Relaxed structures: P4/nmm Ta2Se(001) on I4/mmm TiAl3(001)

5 cells of Ta2Se(001) on 4 of TiAl3(001), with [2-10] along [100]; the film is strained by +1.4% and +1.4% in the plane and −0.7% along its normal. The learned potential PET-MAD placed the film on the substrate, for up to three pairs of terminations. DFT then relaxed up to 6 Å on each side of the interface, with the rest of the substrate held and the rest of the film rigid, and the same atoms of each slab alone.

The interface (36 Al, 20 Se, 40 Ta and 12 Ti atoms), relaxed in r2SCAN+rVV10:
108
Lattice="7.6313 0 0 0 7.6313 0 0 0 43.2" pbc="T T F"
Al 1.906 0.002 6.727
Al 5.721 0.002 6.727
Al 0 1.908 6.727
Al 3.816 1.908 6.727
Al 1.906 3.818 6.727
Al 5.721 3.818 6.727
Al 0 5.724 6.727
Al 3.816 5.724 6.727
Al 1.907 1.908 8.826
Al 5.723 1.908 8.826
Ti 0.001 3.814 8.767
Ti 3.817 3.814 8.767
Al 1.907 5.723 8.826
Al 5.723 5.723 8.826
Ti 0.001 7.63 8.767
Ti 3.817 7.63 8.767
Al 1.907 0 10.912
Al 5.723 0 10.912
Al 0 1.907 10.913
Al 3.815 1.907 10.913
Al 1.907 3.816 10.912
Al 5.723 3.816 10.912
Al 0 5.723 10.913
Al 3.815 5.723 10.913
Al 0 3.815 12.993
Al 3.814 3.812 13.018
Al 3.815 7.63 13.028
Al 7.63 7.629 13.018
Ti 1.909 1.902 13.057
Ti 5.719 1.904 13.057
Ti 1.911 5.724 13.057
Ti 5.72 5.725 13.057
Al 0.005 1.9 15.126
Al 1.913 3.816 15.13
Al 5.716 3.804 15.124
Al 7.625 5.729 15.127
Al 1.906 0 15.165
Al 3.815 1.906 15.169
Al 3.81 5.72 15.158
Al 5.723 7.627 15.163
Al 5.788 1.906 17.089
Al 1.889 1.954 17.098
Al 1.865 5.718 17.087
Al 5.708 5.662 17.077
Ti 7.628 3.825 17.199
Ti 3.821 0.015 17.455
Ti 3.81 3.793 17.475
Ti 7.621 7.606 17.474
Se 1.555 0.68 19.493
Se 4.542 2.176 19.484
Se 3.054 5.319 19.505
Se 6.042 6.825 19.494
Se 7.61 3.74 19.658
Ta 6.828 1.442 20.707
Ta 2.283 2.965 20.702
Ta 5.311 4.533 20.704
Ta 0.765 6.045 20.699
Ta 3.799 7.565 20.689
Ta 1.496 0.697 22.329
Ta 4.562 2.231 22.328
Ta 3.029 5.263 22.334
Ta 6.095 6.795 22.332
Ta 7.612 3.748 22.367
Ta 6.848 1.457 23.854
Ta 2.269 2.984 23.854
Ta 5.322 4.51 23.854
Ta 0.743 6.036 23.854
Ta 3.796 7.562 23.854
Ta 1.506 0.695 25.465
Ta 4.559 2.221 25.465
Ta 7.612 3.748 25.465
Ta 3.033 5.274 25.465
Ta 6.085 6.8 25.465
Se 6.846 1.456 26.659
Se 2.268 2.982 26.659
Se 5.32 4.508 26.659
Se 0.741 6.034 26.659
Se 3.794 7.561 26.659
Se 1.505 0.693 29.449
Se 4.558 2.22 29.449
Se 7.61 3.746 29.449
Se 3.032 5.272 29.449
Se 6.084 6.798 29.449
Ta 6.849 1.458 30.643
Ta 2.27 2.984 30.643
Ta 5.323 4.51 30.643
Ta 0.744 6.037 30.643
Ta 3.797 7.563 30.643
Ta 1.507 0.694 32.254
Ta 4.559 2.22 32.254
Ta 7.612 3.746 32.254
Ta 3.033 5.273 32.254
Ta 6.085 6.799 32.254
Ta 6.85 1.459 33.758
Ta 2.271 2.985 33.758
Ta 5.324 4.511 33.758
Ta 0.745 6.038 33.758
Ta 3.797 7.564 33.758
Ta 1.504 0.692 35.347
Ta 4.556 2.218 35.347
Ta 7.609 3.744 35.347
Ta 3.03 5.271 35.347
Ta 6.082 6.797 35.347
Se 6.845 1.457 36.531
Se 2.266 2.984 36.531
Se 5.318 4.51 36.531
Se 0.739 6.036 36.531
Se 3.792 7.562 36.531

The strained slab of P4/nmm Ta2Se(001) alone (20 Se and 40 Ta atoms), relaxed in r2SCAN+rVV10:
60
Lattice="7.6313 0 0 0 7.6313 0 0 0 30.24" pbc="T T F"
Se 1.507 0.682 6.615
Se 4.559 2.208 6.615
Se 7.612 3.734 6.615
Se 3.033 5.261 6.615
Se 6.085 6.787 6.615
Ta 6.849 1.446 7.814
Ta 2.27 2.972 7.814
Ta 5.323 4.498 7.814
Ta 0.744 6.025 7.814
Ta 3.797 7.551 7.814
Ta 1.507 0.68 9.418
Ta 4.559 2.207 9.418
Ta 7.612 3.733 9.418
Ta 3.033 5.259 9.418
Ta 6.085 6.785 9.418
Ta 6.848 1.443 10.921
Ta 2.27 2.97 10.921
Ta 5.322 4.496 10.921
Ta 0.743 6.022 10.921
Ta 3.796 7.548 10.921
Ta 1.507 0.681 12.533
Ta 4.559 2.207 12.533
Ta 7.612 3.733 12.533
Ta 3.033 5.26 12.533
Ta 6.086 6.786 12.533
Se 6.847 1.442 13.727
Se 2.268 2.968 13.727
Se 5.32 4.494 13.727
Se 0.742 6.02 13.727
Se 3.794 7.546 13.727
Se 1.506 0.679 16.517
Se 4.558 2.205 16.517
Se 7.611 3.732 16.517
Se 3.032 5.258 16.517
Se 6.084 6.784 16.517
Ta 6.85 1.444 17.71
Ta 2.271 2.97 17.71
Ta 5.323 4.496 17.71
Ta 0.745 6.022 17.71
Ta 3.797 7.549 17.71
Ta 1.507 0.68 19.322
Ta 4.559 2.206 19.322
Ta 7.612 3.732 19.322
Ta 3.033 5.259 19.322
Ta 6.086 6.785 19.322
Ta 6.85 1.445 20.826
Ta 2.271 2.971 20.826
Ta 5.324 4.497 20.826
Ta 0.745 6.023 20.826
Ta 3.797 7.55 20.826
Ta 1.504 0.678 22.415
Ta 4.556 2.204 22.415
Ta 7.609 3.73 22.415
Ta 3.03 5.257 22.415
Ta 6.083 6.783 22.415
Se 6.845 1.443 23.599
Se 2.266 2.97 23.599
Se 5.319 4.496 23.599
Se 0.74 6.022 23.599
Se 3.792 7.548 23.599

The interface (36 Al, 20 Se, 40 Ta and 12 Ti atoms), relaxed in r2SCAN+rVV10:
108
Lattice="7.6313 0 0 0 7.6313 0 0 0 43.2" pbc="T T F"
Al 3.814 3.811 6.58
Al 7.629 3.811 6.58
Al 3.814 7.627 6.58
Al 7.629 7.627 6.58
Ti 1.906 1.902 6.685
Ti 5.721 1.902 6.685
Ti 1.906 5.718 6.685
Ti 5.721 5.718 6.685
Al 3.814 1.909 8.73
Al 7.63 1.909 8.73
Al 1.904 3.814 8.73
Al 5.72 3.814 8.73
Al 3.814 5.724 8.73
Al 7.63 5.724 8.73
Al 1.904 7.63 8.73
Al 5.72 7.63 8.73
Ti 0 0 10.932
Ti 3.815 0 10.932
Al 1.907 1.908 10.868
Al 5.722 1.908 10.868
Ti 0 3.816 10.932
Ti 3.815 3.816 10.932
Al 1.907 5.723 10.868
Al 5.722 5.723 10.868
Al 0.002 1.913 13.034
Al 3.814 1.907 13.034
Al 1.912 3.817 13.041
Al 5.72 3.817 13.035
Al 0 5.719 13.039
Al 3.814 5.726 13.04
Al 1.904 7.63 13.037
Al 5.726 7.63 13.033
Al 3.817 0.007 15.099
Al 7.625 0 15.095
Al 3.821 3.815 15.113
Al 7.63 3.812 15.11
Ti 1.907 1.907 15.196
Ti 5.721 1.909 15.176
Ti 1.911 5.727 15.239
Ti 5.724 5.724 15.196
Al 1.975 0.024 17.202
Al 5.624 0.017 17.17
Al 7.617 1.81 17.167
Al 3.824 2.008 17.189
Al 1.837 3.794 17.209
Al 5.821 3.801 17.186
Al 3.846 5.657 17.206
Al 7.608 5.79 17.204
Se 2.494 0.194 19.886
Se 5.534 1.731 19.912
Se 0.974 3.274 19.87
Se 4.009 4.789 19.882
Se 7.092 6.306 19.876
Ta 0.215 0.989 21.126
Ta 3.251 2.495 21.105
Ta 6.304 4.026 21.091
Ta 1.735 5.545 21.136
Ta 4.8 7.064 21.127
Ta 2.488 0.203 22.744
Ta 5.544 1.73 22.739
Ta 0.969 3.257 22.742
Ta 4.019 4.789 22.745
Ta 7.074 6.305 22.741
Ta 0.203 0.967 24.25
Ta 3.256 2.494 24.25
Ta 6.308 4.02 24.25
Ta 1.729 5.546 24.25
Ta 4.782 7.072 24.25
Ta 2.493 0.205 25.861
Ta 5.545 1.731 25.861
Ta 0.967 3.258 25.861
Ta 4.019 4.784 25.861
Ta 7.072 6.31 25.861
Se 0.201 0.966 27.055
Se 3.254 2.492 27.055
Se 6.306 4.018 27.055
Se 1.728 5.544 27.055
Se 4.78 7.071 27.055
Se 2.492 0.203 29.845
Se 5.544 1.73 29.845
Se 0.966 3.256 29.845
Se 4.018 4.782 29.845
Se 7.071 6.308 29.845
Ta 0.204 0.968 31.038
Ta 3.257 2.494 31.038
Ta 6.309 4.02 31.038
Ta 1.731 5.547 31.038
Ta 4.783 7.073 31.038
Ta 2.493 0.204 32.65
Ta 5.545 1.73 32.65
Ta 0.967 3.256 32.65
Ta 4.019 4.783 32.65
Ta 7.072 6.309 32.65
Ta 0.205 0.969 34.154
Ta 3.257 2.495 34.154
Ta 6.31 4.021 34.154
Ta 1.731 5.548 34.154
Ta 4.784 7.074 34.154
Ta 2.49 0.202 35.743
Ta 5.543 1.728 35.743
Ta 0.964 3.254 35.743
Ta 4.016 4.781 35.743
Ta 7.069 6.307 35.743
Se 0.2 0.967 36.927
Se 3.252 2.494 36.927
Se 6.305 4.02 36.927
Se 1.726 5.546 36.927
Se 4.778 7.072 36.927
